Relaxed point defects in Er2S2Te (Pnma)

Each is one defect in a periodic cell, named by the atoms that it adds and removes. Nearby atoms may have rearranged, and its site needn't be the most stable one. Unless it was free, the lattice is the bulk crystal's, which may come from another functional.

Er in place of one S atom (Er25S23Te12, charge -1), loosely relaxed in r2SCAN+rVV10:
60
Lattice="0 0 10.7548 11.1898 0 0 0 11.5774 0" pbc="T T T"
Er 9.182 0.976 0.203
Er 9.122 4.845 0.292
Er 9.126 8.664 0.282
S 6.858 6.748 0.608
S 6.989 2.84 0.667
S 6.984 10.636 0.672
S 10.719 2.878 1.433
S 10.703 6.754 1.447
S 10.712 10.63 1.43
Er 5.578 0.942 1.94
Er 5.444 4.823 1.888
Er 5.434 8.664 1.898
Te 2.606 0.98 2.02
Te 2.487 4.838 2.068
Te 2.481 8.692 2.068
Te 8.091 4.873 3.256
Te 8.081 8.606 3.254
Er 0.015 0.975 3.374
Er 11.047 4.826 3.502
Er 11.034 8.687 3.484
Te 8.292 0.961 3.69
S 5.006 2.875 3.923
S 5.073 6.745 3.961
S 5.045 10.597 3.957
S 1.283 2.876 4.77
S 1.276 6.765 4.781
S 1.279 10.619 4.765
Er 3.334 0.964 5.081
Er 3.416 4.867 5.116
Er 3.403 8.658 5.121
Er 7.18 3.187 5.447
Er 7.281 10.303 5.49
Er 7.722 6.747 5.663
S 9.86 4.816 5.971
S 9.852 8.692 5.963
Er 9.082 0.999 6.643
S 6.274 0.953 6.887
S 5.988 4.936 6.885
S 5.998 8.567 6.892
Er 0.283 3.04 7.289
Er 0.098 6.767 7.291
Er 0.267 10.46 7.272
Te 3.202 2.859 7.422
Te 3.189 10.649 7.426
Te 3.034 6.75 7.455
Te 8.762 3.016 8.693
Te 8.668 6.757 8.729
Te 8.755 10.53 8.686
Er 5.789 2.881 8.908
Er 5.681 6.753 8.906
Er 5.78 10.608 8.904
S 0.508 0.973 9.305
S 0.513 4.856 9.379
S 0.515 8.674 9.37
S 4.378 0.958 10.171
S 4.298 4.77 10.167
S 4.288 8.721 10.16
Er 2.116 2.897 10.494
Er 2.116 6.761 10.504
Er 2.122 10.615 10.494

Er in place of one S atom (Er25S23Te12, charge +4, atomic moments summing to 0.7 μB), relaxed in r2SCAN+rVV10:
60
Lattice="0 0 10.7548 11.1898 0 0 0 11.5774 0" pbc="T T T"
Er 8.906 4.877 0.414
Er 8.904 8.635 0.412
Er 8.33 0.958 0.692
S 6.693 2.948 0.666
S 6.87 6.754 0.673
S 6.689 10.557 0.666
S 10.565 6.755 1.446
S 10.367 2.787 1.468
S 10.37 10.731 1.455
Te 2.176 0.963 1.632
Er 5.181 0.966 1.93
Te 2.395 4.817 1.899
Er 5.361 4.88 1.946
Er 5.361 8.63 1.946
Te 2.396 8.671 1.9
Te 8.013 4.788 3.428
Er 10.992 4.859 3.443
Er 10.994 8.648 3.441
Te 8.014 8.733 3.424
Er 10.889 0.964 3.516
Te 7.871 0.97 3.562
S 4.864 2.864 3.836
S 4.862 10.646 3.833
S 5.016 6.754 3.95
S 1.266 2.886 4.586
S 1.266 10.629 4.584
S 1.266 6.758 4.686
Er 3.358 4.838 4.948
Er 3.359 8.665 4.949
Er 3.31 0.964 4.961
Er 7.822 6.757 5.715
Er 7.922 2.907 5.816
Er 7.922 10.604 5.815
S 9.97 4.86 6.022
S 9.968 8.638 6.022
S 10.029 0.961 6.109
S 6.338 0.964 6.894
S 6.311 4.777 6.865
S 6.307 8.729 6.862
Er 0.278 3.039 7.105
Er 0.276 10.466 7.106
Te 3.225 2.863 7.279
Te 3.251 6.747 7.3
Er 0.273 6.755 7.283
Te 3.222 10.628 7.279
Er 5.911 2.892 8.777
Er 5.919 6.754 8.791
Te 8.864 6.758 8.796
Er 5.908 10.617 8.775
Te 9.01 2.821 8.929
Te 9.01 10.697 8.928
S 0.748 4.755 9.241
S 0.752 8.74 9.238
S 4.411 0.964 10.01
S 4.475 4.897 10.052
S 4.472 8.615 10.052
Er 2.612 3.105 10.218
Er 2.603 10.4 10.224
Er 2.303 6.751 10.322
Er 11.079 0.987 10.431

Er in place of one Te atom (Er25S24Te11, charge +5), relaxed in r2SCAN+rVV10:
60
Lattice="0 0 10.7548 11.1898 0 0 0 11.5774 0" pbc="T T T"
Er 9.106 0.978 0.18
Er 9.152 4.844 0.2
Er 9.17 8.594 0.178
S 3.438 0.84 0.472
S 6.88 2.987 0.535
S 6.797 10.844 0.535
S 6.96 6.89 0.567
S 10.737 2.822 1.446
S 10.767 6.741 1.373
S 11.022 10.779 1.478
Er 5.537 8.793 1.748
Er 5.548 4.985 1.844
Er 5.611 1.227 1.932
Te 2.601 4.674 2.039
Te 2.552 8.442 1.974
Er 2.438 11.171 2.568
Te 8.198 4.897 3.247
Te 8.106 8.859 3.233
Te 8.072 0.981 3.346
Er 11.174 4.803 3.462
Er 11.038 8.6 3.46
Er 10.869 1.066 3.618
S 4.751 10.845 3.766
S 5.15 6.845 3.931
S 5.162 2.986 3.972
S 1.48 2.706 4.657
S 1.356 6.754 4.702
S 1.206 10.623 4.723
Er 3.573 4.886 5.123
Er 3.582 8.647 5.183
Er 3.918 1.199 5.517
Er 7.676 6.812 5.525
Er 7.75 2.983 5.6
Er 7.844 10.622 5.693
S 9.968 4.731 5.922
S 9.884 8.634 5.94
S 9.847 0.942 6.057
S 6.092 4.902 6.718
S 6.065 8.79 6.69
S 6.178 1.022 6.908
Er 0.166 2.834 7.192
Er 0.098 6.685 7.171
Er 0.055 10.563 7.226
Te 3.065 6.768 7.429
Te 3.051 10.69 7.439
Te 3.083 2.97 7.67
Te 8.661 6.709 8.61
Te 8.733 2.899 8.657
Te 8.672 10.545 8.703
Er 5.813 3.176 8.777
Er 5.736 6.846 8.824
Er 5.735 10.565 8.78
S 0.394 0.888 9.282
S 0.431 4.804 9.296
S 0.4 8.544 9.267
S 4.371 4.965 10.127
S 4.286 8.744 10.06
Er 1.939 10.394 10.18
Er 2.105 6.61 10.388
Er 1.775 2.887 10.533
